Relaxed structures from a DFT study of a free-standing 1.82 nm thick (110) film of NiAl (Pm-3m); 9 atomic layers, with 8.6 F atoms/nm² adsorbed in an ordered layer on the top face

They can include metastable forms, forms that only their symmetry keeps from distorting, and reference structures, such as a clean host or a free molecule. Many lattices were held, and may come from another functional.

A film (9 Al, 1 F and 9 Ni atoms), relaxed in PBEsol:
19
Lattice="2.8616 0 0 0 4.0469 0 0 0 31.2" pbc="T T F"
Al 1.364 1.998 7.422
Ni 2.795 4.021 7.612
Ni 2.793 1.998 9.545
Al 1.362 4.021 9.527
Ni 2.79 4.023 11.543
Al 1.359 2 11.559
Ni 2.786 2.005 13.583
Al 1.356 4.028 13.574
Al 1.352 2.012 15.611
Ni 2.782 4.035 15.596
Ni 2.778 2.022 17.639
Al 1.348 4.046 17.62
Ni 2.774 0.02 19.637
Al 1.344 2.043 19.674
Al 1.34 0.035 21.603
Ni 2.771 2.066 21.763
Ni 2.769 0.063 23.441
Al 1.337 2.088 24.031
F 2.764 2.083 25.298

A film (9 Al, 1 F and 9 Ni atoms), relaxed in PBEsol:
19
Lattice="2.8616 0 0 0 4.0469 0 0 0 31.2" pbc="T T F"
Al 1.44 2.031 7.396
Ni 0.009 0.008 7.586
Al 1.44 0.008 9.501
Ni 0.009 2.031 9.517
Ni 0.009 0.008 11.517
Al 1.44 2.031 11.531
Al 1.44 0.008 13.548
Ni 0.009 2.031 13.555
Ni 0.009 0.008 15.565
Al 1.44 2.031 15.576
Al 1.44 0.008 17.58
Ni 0.009 2.031 17.599
Ni 0.009 0.008 19.592
Al 1.44 2.031 19.628
Al 1.44 0.008 21.555
Ni 0.009 2.031 21.707
Ni 0.009 0.008 23.389
Al 1.44 2.031 23.975
F 0.009 2.031 25.242

A film (9 Al, 1 F and 9 Ni atoms), relaxed in r2SCAN:
19
Lattice="2.8616 0 0 0 4.0469 0 0 0 31.2" pbc="T T F"
Al 1.44 2.031 7.405
Ni 0.009 0.008 7.576
Al 1.44 0.008 9.489
Ni 0.009 2.031 9.519
Ni 0.009 0.008 11.506
Al 1.44 2.031 11.526
Al 1.44 0.008 13.54
Ni 0.009 2.031 13.548
Ni 0.009 0.008 15.563
Al 1.44 2.031 15.571
Al 1.44 0.008 17.582
Ni 0.009 2.031 17.6
Ni 0.009 0.008 19.602
Al 1.44 2.031 19.634
Al 1.44 0.008 21.569
Ni 0.009 2.031 21.717
Ni 0.009 0.008 23.404
Al 1.44 2.031 23.977
F 0.009 2.031 25.232

A film (9 Al, 1 F and 9 Ni atoms), relaxed in PBEsol:
19
Lattice="2.8616 0 0 0 4.0469 0 0 0 31.2" pbc="T T F"
Al 1.432 2.028 7.386
Ni 0.001 0.004 7.577
Al 1.432 0.006 9.49
Ni 0.001 2.03 9.51
Al 1.432 2.024 11.525
Ni 0.001 4.046 11.505
Ni 0.001 2.021 13.549
Al 1.432 4.045 13.541
Al 1.432 2.013 15.569
Ni 0.001 4.042 15.57
Ni 0.001 1.975 17.595
Al 1.432 3.998 17.588
Al 1.432 1.927 19.64
Ni 0.001 3.935 19.594
Al 1.432 3.971 21.584
Ni 0.001 1.932 21.743
Ni 0.001 3.937 23.468
Al 1.432 2.022 23.774
F 1.432 1.015 25.172

A film (9 Al, 1 F and 9 Ni atoms), relaxed in r2SCAN:
19
Lattice="2.8616 0 0 0 4.0469 0 0 0 31.2" pbc="T T F"
Al 1.432 2.015 7.401
Ni 0.001 4.039 7.574
Ni 0.001 2.008 9.518
Al 1.432 4.03 9.488
Al 1.432 1.989 11.527
Ni 0.001 4.011 11.505
Ni 0.001 1.975 13.549
Al 1.432 4 13.543
Al 1.432 1.972 15.568
Ni 0.001 3.999 15.575
Ni 0.001 1.953 17.593
Al 1.432 3.978 17.592
Al 1.432 1.948 19.636
Ni 0.001 3.955 19.601
Al 1.432 4.019 21.59
Ni 0.001 1.985 21.74
Ni 0.001 3.998 23.479
Al 1.432 2.093 23.754
F 1.432 1.096 25.146
